Relaxed structures from a DFT study of Zr on Mo's site beside a vacancy of S in free-standing monolayer 2H-MoS2

They can include metastable forms and reference structures, such as a clean host or a free molecule. Learned potentials proposed many of the starting structures, and made any amorphous part.

A slab (Mo35S71Zr, charge +2, net moment 2 μB), relaxed in r2SCAN+rVV10:
107
Lattice="19.0338 0 0 -9.5169 16.4837 0 0 0 19" pbc="T T F"
S 3.206 1.849 7.913
S 15.827 1.848 7.912
S -0.002 1.968 7.906
S -1.636 4.655 7.882
S 1.637 4.654 7.883
S 0 7.357 7.949
S -7.845 15.498 7.926
S 7.845 15.498 7.927
S 6.364 1.846 7.975
S 9.517 1.841 7.989
S 12.669 1.847 7.976
S 4.782 4.593 7.974
S 7.937 4.589 7.995
S 11.095 4.589 7.995
S 14.251 4.593 7.974
S -3.19 7.349 7.968
S 3.189 7.349 7.968
S 6.354 7.33 7.993
S 9.516 7.325 8.003
S 12.679 7.33 7.993
S -4.753 10.062 7.987
S -1.587 10.081 7.973
S 1.586 10.081 7.973
S 4.752 10.062 7.987
S 7.931 10.061 7.998
S 11.103 10.061 7.998
S -6.308 12.775 7.98
S -3.154 12.812 7.978
S -0.001 12.819 7.977
S 3.153 12.811 7.978
S 6.307 12.775 7.981
S 9.517 12.808 7.998
S -4.701 15.552 7.961
S -1.57 15.57 7.978
S 1.569 15.57 7.978
S 4.7 15.553 7.961
Mo -1.613 2.855 9.398
Mo 1.612 2.854 9.398
Zr 0 0.041 9.464
Mo 6.365 0.01 9.528
Mo 9.516 0.005 9.542
Mo 12.668 0.01 9.529
Mo 4.752 2.749 9.517
Mo 7.934 2.754 9.547
Mo 11.099 2.754 9.547
Mo 14.281 2.75 9.517
Mo -3.181 5.514 9.517
Mo 0 5.489 9.462
Mo 3.18 5.515 9.517
Mo 6.348 5.503 9.548
Mo 12.685 5.503 9.548
Mo -1.589 8.246 9.521
Mo 1.588 8.246 9.521
Mo 4.758 8.24 9.545
Mo 14.275 8.24 9.546
Mo -3.166 10.985 9.541
Mo -0.001 10.988 9.534
Mo 3.165 10.985 9.541
Mo 6.333 10.966 9.549
Mo 12.7 10.966 9.549
Mo -7.874 13.695 9.53
Mo -4.738 13.729 9.532
Mo -1.578 13.736 9.537
Mo 1.577 13.736 9.537
Mo 4.737 13.729 9.532
Mo 7.874 13.695 9.529
Mo -6.293 16.479 9.485
Mo 6.292 16.479 9.485
Mo 9.516 5.497 9.558
Mo 7.93 8.24 9.559
Mo 11.103 8.239 9.559
Mo 9.517 10.989 9.552
S 3.079 1.851 11.009
S 15.954 1.852 11.009
S -1.557 4.566 11.028
S 1.557 4.566 11.027
S 6.333 1.838 11.088
S 9.517 1.834 11.105
S 12.7 1.839 11.087
S 4.749 4.577 11.08
S 7.927 4.58 11.111
S 11.106 4.581 11.111
S 14.284 4.578 11.08
S -3.162 7.327 11.088
S 0 7.302 11.056
S 3.162 7.327 11.089
S 6.34 7.326 11.112
S 9.516 7.325 11.118
S 12.693 7.326 11.112
S -4.744 10.063 11.106
S -1.58 10.065 11.092
S 1.579 10.065 11.092
S 4.743 10.063 11.106
S 7.928 10.071 11.112
S 11.106 10.071 11.112
S -6.31 12.797 11.095
S -3.158 12.819 11.097
S -0.001 12.816 11.097
S 3.157 12.819 11.097
S 6.31 12.798 11.094
S 9.517 12.833 11.08
S -7.851 15.556 11.069
S -4.735 15.578 11.072
S -1.582 15.571 11.096
S 1.581 15.571 11.095
S 4.734 15.578 11.071
S 7.851 15.555 11.068

A slab (Mo35S71Zr, charge +2, net moment 4 μB), relaxed in r2SCAN+rVV10:
107
Lattice="19.0338 0 0 -9.5169 16.4837 0 0 0 19" pbc="T T F"
S 3.2 1.84 7.923
S 15.832 1.84 7.923
S -0.001 1.952 7.914
S -1.635 4.647 7.882
S 1.633 4.646 7.882
S -7.852 15.5 7.934
S 7.85 15.5 7.935
S 6.358 1.845 7.979
S 9.516 1.841 7.99
S 12.674 1.845 7.98
S 4.779 4.591 7.975
S 7.937 4.586 7.997
S 11.096 4.586 7.997
S 14.253 4.591 7.976
S -3.19 7.346 7.969
S 3.189 7.346 7.969
S 6.353 7.33 7.991
S 9.516 7.326 8.002
S 12.679 7.329 7.992
S -0.001 7.354 7.95
S -4.756 10.066 7.987
S -1.588 10.081 7.973
S 1.586 10.082 7.972
S 4.755 10.066 7.986
S 7.932 10.063 7.998
S 11.1 10.063 7.998
S -6.314 12.781 7.979
S -3.16 12.813 7.981
S -0.001 12.821 7.978
S 3.158 12.813 7.981
S 6.312 12.781 7.979
S 9.516 12.812 8.003
S -4.708 15.553 7.964
S -1.573 15.57 7.981
S 1.572 15.57 7.981
S 4.706 15.553 7.965
Mo -1.606 2.857 9.406
Mo 1.605 2.856 9.406
Zr 0 0.028 9.498
Mo 6.359 0.01 9.533
Mo 9.516 0.004 9.544
Mo 12.673 0.009 9.533
Mo 4.749 2.749 9.522
Mo 14.283 2.749 9.523
Mo 7.935 2.752 9.549
Mo 11.098 2.752 9.55
Mo -3.179 5.511 9.519
Mo -0.001 5.484 9.465
Mo 3.178 5.511 9.518
Mo 6.344 5.502 9.549
Mo 12.688 5.502 9.55
Mo -1.588 8.247 9.521
Mo 1.587 8.247 9.521
Mo 4.759 8.24 9.544
Mo 14.273 8.24 9.545
Mo -3.167 10.985 9.541
Mo -0.001 10.987 9.534
Mo 3.166 10.985 9.541
Mo -7.876 13.691 9.541
Mo -4.744 13.729 9.536
Mo -1.578 13.737 9.539
Mo 1.577 13.737 9.539
Mo 4.743 13.729 9.536
Mo 7.874 13.691 9.541
Mo -6.292 16.477 9.496
Mo 6.29 16.476 9.497
Mo 9.516 5.496 9.559
Mo 7.93 8.239 9.558
Mo 11.103 8.239 9.559
Mo -6.335 10.972 9.551
Mo 6.334 10.972 9.55
Mo 9.516 10.985 9.556
S 3.079 1.848 11.017
S 15.954 1.848 11.017
S -1.555 4.565 11.037
S 1.554 4.565 11.036
S 6.33 1.839 11.092
S 9.516 1.834 11.108
S 12.702 1.839 11.093
S 4.747 4.579 11.084
S 7.927 4.58 11.111
S 11.106 4.58 11.111
S 14.286 4.579 11.085
S -3.163 7.327 11.088
S 0 7.304 11.055
S 3.162 7.326 11.087
S 6.339 7.326 11.112
S 9.516 7.325 11.118
S 12.694 7.326 11.113
S -4.745 10.065 11.106
S -1.58 10.065 11.092
S 1.579 10.065 11.092
S 4.744 10.065 11.106
S 7.927 10.069 11.114
S 11.105 10.07 11.114
S -6.31 12.796 11.107
S -3.161 12.818 11.098
S -0.001 12.816 11.097
S 3.16 12.818 11.098
S 6.309 12.796 11.107
S 9.516 12.83 11.091
S -7.848 15.547 11.095
S 7.847 15.546 11.095
S -4.735 15.575 11.081
S -1.583 15.57 11.098
S 1.581 15.57 11.098
S 4.734 15.575 11.082

A slab (Mo35S71Zr, charge +2, net moment 6 μB), relaxed in r2SCAN+rVV10:
107
Lattice="19.0338 0 0 -9.5169 16.4837 0 0 0 19" pbc="T T F"
S 3.261 1.795 7.892
S 15.772 1.795 7.893
S -0.002 1.946 7.931
S -1.615 4.688 7.865
S 1.614 4.688 7.865
S 6.381 1.831 7.977
S 9.517 1.832 7.993
S 12.652 1.831 7.978
S 4.789 4.592 7.962
S 7.943 4.585 7.997
S 11.09 4.585 7.997
S 14.243 4.592 7.963
S 6.358 7.338 7.998
S 9.516 7.334 8.008
S 12.675 7.338 7.998
S -3.198 7.362 7.97
S -0.001 7.384 7.955
S 3.196 7.362 7.97
S -4.762 10.078 8.002
S -1.59 10.091 7.988
S 1.589 10.091 7.989
S 4.761 10.078 8.002
S 7.935 10.075 8.017
S 11.097 10.075 8.017
S -6.324 12.788 8.003
S -3.162 12.81 8
S 0 12.82 7.997
S 3.161 12.811 8
S 6.323 12.789 8.004
S 9.516 12.823 8.033
S -7.864 15.506 7.979
S -4.7 15.534 7.976
S 4.7 15.535 7.978
S 7.862 15.507 7.979
S -1.569 15.56 7.992
S 1.569 15.56 7.992
Mo 1.704 2.827 9.332
Mo 17.328 2.829 9.334
Mo 6.367 0.001 9.54
Mo 12.665 0.001 9.542
Mo 4.773 2.745 9.507
Mo 7.94 2.749 9.55
Mo 14.26 2.745 9.508
Mo -3.178 5.51 9.495
Mo -0.001 5.526 9.461
Mo 3.176 5.51 9.494
Mo 6.348 5.499 9.543
Mo 12.684 5.499 9.543
Mo -1.595 8.25 9.528
Mo 1.594 8.25 9.528
Mo -6.269 16.462 9.515
Mo 6.269 16.463 9.517
Mo 9.517 0.001 9.553
Zr 0 0.053 9.567
Mo 11.093 2.749 9.55
Mo 9.516 5.5 9.559
Mo 4.765 8.246 9.551
Mo 7.932 8.243 9.568
Mo 11.101 8.243 9.568
Mo 14.268 8.246 9.551
Mo -6.338 10.978 9.571
Mo -3.169 10.986 9.558
Mo 0 10.99 9.552
Mo 3.168 10.986 9.559
Mo 6.337 10.978 9.571
Mo 9.516 10.988 9.58
Mo -7.881 13.696 9.576
Mo -4.742 13.724 9.557
Mo -1.579 13.733 9.556
Mo 1.578 13.734 9.556
Mo 4.741 13.724 9.558
Mo 7.88 13.696 9.577
S 3.107 1.839 11.017
S 15.926 1.839 11.019
S -1.563 4.538 10.997
S 1.562 4.537 10.996
S 6.336 1.84 11.09
S 9.516 1.834 11.112
S 12.696 1.84 11.091
S 4.744 4.574 11.067
S 7.927 4.58 11.107
S 11.105 4.581 11.107
S 14.288 4.575 11.068
S -3.169 7.312 11.082
S -0.001 7.314 11.057
S 3.167 7.312 11.082
S 6.34 7.32 11.112
S 9.516 7.324 11.124
S 12.693 7.32 11.112
S -4.748 10.062 11.12
S -1.583 10.063 11.106
S 1.581 10.063 11.106
S 4.747 10.062 11.121
S 7.928 10.067 11.132
S 11.105 10.067 11.132
S -6.308 12.795 11.134
S -3.16 12.814 11.117
S -0.001 12.816 11.114
S 3.158 12.814 11.117
S 6.308 12.795 11.135
S 9.516 12.83 11.125
S -7.831 15.551 11.133
S -4.72 15.568 11.099
S -1.579 15.569 11.109
S 1.578 15.569 11.11
S 4.719 15.568 11.1
S 7.831 15.551 11.133

A slab (Mo35S71Zr, net moment 2 μB), relaxed in r2SCAN+rVV10:
107
Lattice="19.0338 0 0 -9.5169 16.4837 0 0 0 19" pbc="T T F"
S -0.003 1.946 7.9
S 3.208 1.85 7.916
S 15.825 1.85 7.923
S -1.631 4.624 7.896
S 1.629 4.625 7.892
S -7.856 15.499 7.927
S 7.853 15.5 7.931
S 6.36 1.841 7.975
S 9.519 1.839 7.99
S 12.675 1.841 7.982
S 4.775 4.591 7.974
S 7.937 4.586 7.99
S 11.098 4.585 7.993
S 14.258 4.591 7.98
S -3.185 7.339 7.971
S -0.001 7.342 7.952
S 3.183 7.341 7.967
S 6.351 7.33 7.989
S 9.517 7.328 7.997
S 12.683 7.329 7.992
S -4.753 10.064 7.986
S -1.586 10.076 7.973
S 1.585 10.076 7.973
S 4.752 10.066 7.985
S 7.931 10.07 7.995
S 11.102 10.07 7.995
S -6.309 12.785 7.978
S -3.157 12.813 7.977
S 0.001 12.819 7.978
S 3.158 12.814 7.979
S 6.308 12.785 7.981
S 9.516 12.823 8.005
S -4.716 15.56 7.963
S -1.571 15.568 7.976
S 1.574 15.568 7.979
S 4.717 15.561 7.97
Mo -1.609 2.813 9.414
Mo 1.609 2.812 9.408
Zr 0.001 0.048 9.484
Mo 3.205 0.015 9.489
Mo 6.364 0.003 9.527
Mo 9.517 0.002 9.54
Mo 12.67 0.003 9.534
Mo 15.83 0.016 9.497
Mo 4.758 2.754 9.518
Mo 7.931 2.753 9.543
Mo 11.102 2.754 9.547
Mo 14.276 2.754 9.526
Mo -3.173 5.509 9.521
Mo 0 5.478 9.468
Mo 3.173 5.509 9.516
Mo 6.347 5.499 9.542
Mo 12.686 5.5 9.546
Mo -4.756 8.239 9.543
Mo -1.587 8.24 9.522
Mo 1.587 8.24 9.52
Mo 4.755 8.239 9.54
Mo -6.332 10.973 9.546
Mo -3.164 10.984 9.538
Mo -0.001 10.985 9.532
Mo 3.163 10.984 9.538
Mo 6.332 10.973 9.547
Mo -7.87 13.704 9.537
Mo -4.737 13.73 9.531
Mo -1.58 13.735 9.535
Mo 1.579 13.735 9.537
Mo 4.737 13.73 9.535
Mo 7.87 13.704 9.538
Mo 9.516 5.498 9.551
Mo 7.929 8.243 9.551
Mo 11.103 8.243 9.552
Mo 9.517 10.991 9.551
S 3.096 1.85 11.022
S 15.938 1.852 11.03
S -1.556 4.549 11.033
S 1.558 4.547 11.029
S 6.334 1.834 11.086
S 9.516 1.833 11.099
S 12.698 1.835 11.092
S 4.748 4.58 11.079
S 7.927 4.58 11.103
S 11.104 4.581 11.106
S 14.285 4.582 11.086
S -3.161 7.323 11.089
S 0 7.294 11.055
S 3.161 7.322 11.086
S 6.339 7.326 11.102
S 9.516 7.328 11.108
S 12.693 7.327 11.105
S -4.744 10.065 11.101
S -1.579 10.063 11.088
S 1.578 10.062 11.088
S 4.743 10.064 11.1
S 7.928 10.074 11.107
S 11.106 10.075 11.107
S -6.306 12.801 11.098
S -3.16 12.819 11.093
S -0.001 12.815 11.092
S 3.158 12.818 11.096
S 6.306 12.8 11.101
S 9.518 12.84 11.081
S -7.852 15.554 11.086
S -4.744 15.583 11.069
S -1.583 15.568 11.093
S 1.58 15.567 11.096
S 4.745 15.583 11.075
S 7.856 15.552 11.089

A slab (Mo35S71Zr), relaxed in r2SCAN+rVV10:
107
Lattice="19.0338 0 0 -9.5169 16.4837 0 0 0 19" pbc="T T F"
S 3.21 1.851 7.914
S 15.823 1.851 7.921
S -0.003 1.952 7.897
S -1.631 4.625 7.898
S 1.629 4.626 7.893
S -7.855 15.496 7.92
S 7.852 15.496 7.925
S 6.361 1.841 7.972
S 9.519 1.84 7.988
S 12.675 1.842 7.979
S 4.775 4.592 7.973
S 7.937 4.586 7.989
S 11.098 4.586 7.992
S 14.258 4.591 7.98
S -3.184 7.339 7.972
S -0.001 7.342 7.953
S 3.183 7.341 7.968
S 6.35 7.33 7.988
S 9.517 7.329 7.996
S 12.683 7.329 7.991
S -4.752 10.063 7.985
S -1.586 10.075 7.973
S 1.585 10.076 7.973
S 4.752 10.065 7.985
S 7.931 10.07 7.994
S 11.102 10.069 7.994
S -6.307 12.782 7.975
S -3.157 12.812 7.975
S 0.001 12.818 7.977
S 3.158 12.814 7.978
S 6.306 12.784 7.978
S 9.516 12.823 8.004
S -4.715 15.559 7.958
S -1.571 15.567 7.974
S 1.574 15.568 7.977
S 4.716 15.562 7.967
Mo -1.611 2.813 9.413
Mo 1.611 2.811 9.406
Mo 3.205 0.016 9.483
Mo 6.364 0.003 9.524
Mo 9.517 0.002 9.538
Mo 12.67 0.003 9.531
Mo 15.83 0.017 9.492
Zr 0.001 0.052 9.467
Mo 4.76 2.754 9.516
Mo 7.931 2.753 9.541
Mo 11.102 2.754 9.545
Mo 14.274 2.755 9.525
Mo -3.173 5.509 9.523
Mo 0 5.478 9.469
Mo 3.172 5.509 9.516
Mo 6.347 5.499 9.541
Mo 9.516 5.498 9.55
Mo 12.685 5.5 9.546
Mo -4.756 8.239 9.543
Mo -1.588 8.24 9.523
Mo 1.587 8.24 9.521
Mo 4.755 8.239 9.54
Mo -6.332 10.973 9.545
Mo -3.164 10.984 9.537
Mo 0 10.985 9.532
Mo 3.163 10.985 9.537
Mo 6.332 10.973 9.546
Mo 9.517 10.991 9.549
Mo -7.867 13.702 9.533
Mo -4.738 13.73 9.528
Mo -1.58 13.736 9.533
Mo 1.579 13.736 9.536
Mo 4.737 13.73 9.533
Mo 7.867 13.703 9.535
Mo 7.929 8.243 9.55
Mo 11.103 8.243 9.551
S 3.097 1.85 11.02
S 15.937 1.853 11.029
S -1.555 4.548 11.035
S 1.557 4.545 11.03
S 6.334 1.833 11.084
S 9.515 1.833 11.097
S 12.697 1.834 11.091
S 4.748 4.579 11.079
S 7.927 4.58 11.102
S 11.103 4.581 11.105
S 14.284 4.581 11.087
S -3.161 7.323 11.09
S 0 7.293 11.056
S 3.161 7.321 11.086
S 6.339 7.325 11.102
S 9.516 7.328 11.107
S 12.693 7.327 11.105
S -4.744 10.066 11.1
S -1.579 10.063 11.088
S 1.578 10.062 11.088
S 4.743 10.064 11.099
S 7.928 10.075 11.106
S 11.106 10.075 11.106
S -6.305 12.802 11.097
S -3.16 12.82 11.091
S -0.001 12.816 11.09
S 3.159 12.819 11.094
S 6.306 12.801 11.1
S 9.518 12.842 11.078
S -7.856 15.558 11.078
S -4.746 15.584 11.065
S -1.583 15.568 11.09
S 1.58 15.568 11.094
S 4.747 15.584 11.072
S 7.86 15.556 11.082

A slab (Mo35S71Zr, net moment 4 μB), relaxed in r2SCAN+rVV10:
107
Lattice="19.0338 0 0 -9.5169 16.4837 0 0 0 19" pbc="T T F"
S 3.242 1.807 7.903
S 15.791 1.807 7.903
S -0.001 1.94 7.928
S -1.617 4.69 7.871
S 1.616 4.689 7.871
S 6.375 1.833 7.977
S 9.516 1.833 7.995
S 12.658 1.833 7.977
S 4.782 4.592 7.969
S 7.939 4.586 7.997
S 11.093 4.586 7.997
S 14.25 4.592 7.969
S 6.354 7.338 8.001
S 9.516 7.332 8.01
S 12.679 7.338 8.001
S -3.19 7.364 7.973
S -0.001 7.372 7.963
S 3.188 7.364 7.973
S -4.758 10.076 8.004
S -1.588 10.089 7.993
S 1.586 10.089 7.993
S 4.756 10.076 8.004
S 7.931 10.073 8.019
S 11.101 10.073 8.019
S -6.331 12.793 8.012
S -3.159 12.81 8
S -0.001 12.819 7.999
S 3.158 12.81 8
S 6.33 12.794 8.012
S 9.516 12.812 8.021
S -7.855 15.512 7.961
S -4.7 15.536 7.979
S 4.699 15.537 7.979
S 7.853 15.512 7.961
S -1.57 15.561 7.993
S 1.569 15.561 7.993
Mo 1.675 2.847 9.354
Mo 17.358 2.847 9.354
Zr -0.001 0.035 9.54
Mo 6.367 0.003 9.541
Mo 12.665 0.003 9.541
Mo 4.766 2.742 9.509
Mo 7.935 2.75 9.55
Mo 11.098 2.75 9.55
Mo 14.267 2.742 9.509
Mo -3.179 5.52 9.503
Mo -0.001 5.509 9.473
Mo 3.178 5.52 9.504
Mo 6.347 5.499 9.545
Mo 12.685 5.499 9.545
Mo -1.59 8.253 9.535
Mo 1.588 8.253 9.535
Mo -6.28 16.462 9.511
Mo 6.278 16.462 9.512
Mo 9.516 0.002 9.553
Mo 9.516 5.498 9.56
Mo -4.76 8.246 9.555
Mo 4.758 8.246 9.555
Mo 7.931 8.242 9.569
Mo 11.101 8.242 9.569
Mo -6.333 10.976 9.571
Mo -3.167 10.987 9.561
Mo -0.001 10.991 9.556
Mo 3.166 10.987 9.561
Mo 6.331 10.976 9.571
Mo 9.516 10.988 9.577
Mo -7.913 13.71 9.568
Mo -4.737 13.725 9.556
Mo -1.58 13.734 9.557
Mo 1.578 13.734 9.557
Mo 4.736 13.725 9.556
Mo 7.912 13.71 9.568
S 3.099 1.843 11.018
S 15.933 1.844 11.018
S 1.569 4.55 11.013
S -1.57 4.55 11.013
S 6.333 1.84 11.093
S 9.516 1.835 11.11
S 12.699 1.84 11.093
S 4.742 4.574 11.07
S 7.925 4.579 11.109
S 11.108 4.579 11.109
S 14.291 4.574 11.07
S -3.165 7.319 11.092
S -0.001 7.309 11.068
S 3.163 7.319 11.092
S 6.338 7.32 11.114
S 9.516 7.322 11.124
S 12.694 7.32 11.114
S -4.746 10.064 11.123
S -1.582 10.065 11.111
S 1.58 10.065 11.11
S 4.745 10.064 11.123
S 7.925 10.069 11.129
S 11.107 10.069 11.129
S -6.323 12.805 11.12
S -3.159 12.816 11.119
S -0.001 12.818 11.116
S 3.158 12.816 11.119
S 6.321 12.805 11.12
S 9.516 12.825 11.125
S -7.836 15.563 11.126
S -4.723 15.57 11.095
S -1.58 15.571 11.11
S 1.579 15.571 11.11
S 4.722 15.57 11.095
S 7.835 15.563 11.126

A slab (Mo35S71Zr, charge +1, net moment 1 μB), relaxed in r2SCAN+rVV10:
107
Lattice="19.0338 0 0 -9.5169 16.4837 0 0 0 19" pbc="T T F"
S 15.824 1.849 7.907
S 3.212 1.857 7.914
S 0.001 1.968 7.902
S -1.634 4.649 7.887
S 1.638 4.634 7.894
S -7.848 15.491 7.929
S 7.846 15.495 7.931
S 6.363 1.844 7.976
S 9.516 1.841 7.987
S 12.67 1.844 7.973
S 4.78 4.596 7.976
S 7.938 4.588 7.992
S 11.096 4.588 7.992
S 14.253 4.596 7.972
S -3.187 7.347 7.968
S 3.187 7.344 7.968
S 6.353 7.33 7.992
S 9.517 7.328 8
S 12.681 7.331 7.991
S 0.002 7.351 7.95
S -4.751 10.063 7.986
S -1.585 10.077 7.973
S 1.585 10.076 7.973
S 4.751 10.062 7.985
S 7.932 10.065 7.995
S 11.102 10.065 7.996
S -6.3 12.775 7.98
S -3.154 12.811 7.977
S -0.001 12.818 7.976
S 3.151 12.808 7.974
S 6.301 12.773 7.976
S 9.519 12.816 8
S -4.708 15.561 7.965
S -1.57 15.567 7.974
S 1.566 15.567 7.974
S 4.698 15.554 7.96
Mo -1.612 2.836 9.393
Mo 1.614 2.819 9.41
Mo 3.206 0.014 9.485
Mo 6.369 0.004 9.527
Mo 9.516 0.003 9.538
Mo 12.662 0.007 9.524
Zr 0.013 0.054 9.459
Mo 4.761 2.755 9.52
Mo 7.933 2.756 9.545
Mo 11.102 2.754 9.543
Mo 14.28 2.752 9.513
Mo -3.18 5.513 9.516
Mo 0.003 5.485 9.463
Mo 3.179 5.515 9.519
Mo 6.351 5.501 9.547
Mo 12.685 5.501 9.544
Mo -4.757 8.24 9.544
Mo -1.587 8.243 9.521
Mo 1.588 8.242 9.521
Mo 4.757 8.24 9.543
Mo -6.333 10.968 9.547
Mo -3.163 10.984 9.539
Mo 0 10.986 9.533
Mo 3.162 10.984 9.538
Mo 6.332 10.967 9.546
Mo 9.517 10.993 9.55
Mo -7.865 13.696 9.529
Mo -4.733 13.73 9.53
Mo -1.579 13.736 9.535
Mo 1.578 13.734 9.534
Mo 4.732 13.726 9.527
Mo 7.864 13.699 9.527
Mo 6.299 16.482 9.479
Mo 9.517 5.498 9.554
Mo 7.93 8.242 9.555
Mo 11.104 8.241 9.555
S 15.946 1.849 11.005
S 3.099 1.853 11.017
S -1.556 4.555 11.021
S 1.56 4.553 11.025
S 6.337 1.835 11.086
S 9.517 1.834 11.099
S 12.701 1.836 11.083
S 4.751 4.582 11.081
S 7.93 4.58 11.108
S 11.106 4.579 11.106
S 14.284 4.578 11.078
S -3.162 7.325 11.087
S 0.001 7.297 11.056
S 3.162 7.326 11.089
S 6.341 7.326 11.108
S 9.517 7.327 11.113
S 12.694 7.325 11.108
S -4.742 10.064 11.103
S -1.578 10.063 11.09
S 1.578 10.063 11.089
S 4.742 10.064 11.102
S 7.928 10.074 11.108
S 11.105 10.073 11.108
S -6.303 12.798 11.093
S -3.157 12.818 11.095
S 0 12.816 11.092
S 3.156 12.817 11.093
S 6.303 12.797 11.091
S 9.517 12.842 11.074
S -7.854 15.552 11.066
S -4.741 15.584 11.065
S -1.58 15.568 11.094
S 1.578 15.568 11.092
S 4.734 15.579 11.062
S 7.851 15.555 11.057

A slab (Mo35S71Zr, charge +1, net moment 3 μB), relaxed in r2SCAN+rVV10:
107
Lattice="19.0338 0 0 -9.5169 16.4837 0 0 0 19" pbc="T T F"
S 3.202 1.843 7.919
S 15.83 1.851 7.924
S -0.001 1.953 7.909
S -1.634 4.641 7.888
S 1.631 4.65 7.881
S -7.844 15.505 7.922
S 7.845 15.502 7.923
S 6.361 1.845 7.979
S 9.518 1.841 7.994
S 12.672 1.844 7.981
S 4.779 4.59 7.977
S 7.936 4.587 7.999
S 11.096 4.588 7.999
S 14.253 4.59 7.98
S -3.188 7.345 7.971
S 3.187 7.347 7.971
S 6.352 7.331 7.996
S 9.516 7.325 8.004
S 12.679 7.329 7.996
S -0.001 7.353 7.952
S -4.753 10.063 7.987
S -1.588 10.08 7.976
S 1.586 10.081 7.976
S 4.753 10.065 7.989
S 7.929 10.064 7.999
S 11.102 10.064 8
S -6.318 12.783 7.983
S -3.157 12.812 7.98
S 0.001 12.82 7.981
S 3.157 12.813 7.982
S 6.317 12.785 7.988
S 9.518 12.806 7.994
S -4.703 15.55 7.962
S -1.571 15.57 7.982
S 1.573 15.57 7.983
S 4.71 15.556 7.968
Mo -1.61 2.843 9.412
Mo 1.607 2.856 9.399
Zr -0.002 0.025 9.479
Mo 6.361 0.008 9.532
Mo 9.517 0.004 9.546
Mo 12.672 0.008 9.535
Mo 15.822 0.001 9.493
Mo 4.751 2.749 9.52
Mo 14.276 2.751 9.525
Mo -3.176 5.513 9.521
Mo -0.001 5.485 9.467
Mo 3.175 5.511 9.518
Mo 6.345 5.501 9.55
Mo -4.758 8.24 9.546
Mo -1.589 8.244 9.523
Mo 1.587 8.245 9.523
Mo 4.756 8.241 9.547
Mo -6.331 10.97 9.549
Mo -3.167 10.986 9.542
Mo -0.001 10.987 9.536
Mo 3.166 10.986 9.543
Mo -7.895 13.7 9.533
Mo -4.739 13.729 9.534
Mo -1.579 13.735 9.54
Mo 1.579 13.736 9.541
Mo 4.737 13.729 9.537
Mo 7.896 13.707 9.534
Mo -6.293 16.475 9.49
Mo 7.932 2.753 9.551
Mo 11.102 2.754 9.552
Mo 9.515 5.497 9.561
Mo 12.686 5.501 9.551
Mo 7.931 8.24 9.56
Mo 11.101 8.24 9.56
Mo 6.331 10.97 9.551
Mo 9.515 10.987 9.554
S 3.075 1.847 11.013
S 15.951 1.854 11.023
S -1.558 4.565 11.037
S 1.555 4.565 11.035
S 6.33 1.838 11.092
S 9.517 1.833 11.108
S 12.7 1.836 11.095
S 4.745 4.576 11.083
S 7.925 4.58 11.112
S 11.105 4.582 11.113
S 14.285 4.579 11.086
S -3.163 7.327 11.091
S -0.001 7.3 11.057
S 3.161 7.325 11.089
S 6.339 7.327 11.111
S 9.516 7.326 11.119
S 12.693 7.327 11.112
S -4.745 10.065 11.107
S -1.581 10.065 11.092
S 1.579 10.065 11.092
S 4.744 10.065 11.107
S 7.926 10.073 11.113
S 11.107 10.074 11.111
S -6.319 12.802 11.095
S -3.161 12.818 11.098
S 0 12.816 11.098
S 3.16 12.819 11.1
S 6.319 12.804 11.096
S 9.519 12.828 11.089
S -7.848 15.558 11.084
S -4.736 15.574 11.078
S -1.583 15.57 11.098
S 1.583 15.57 11.099
S 4.741 15.579 11.077
S 7.852 15.555 11.087
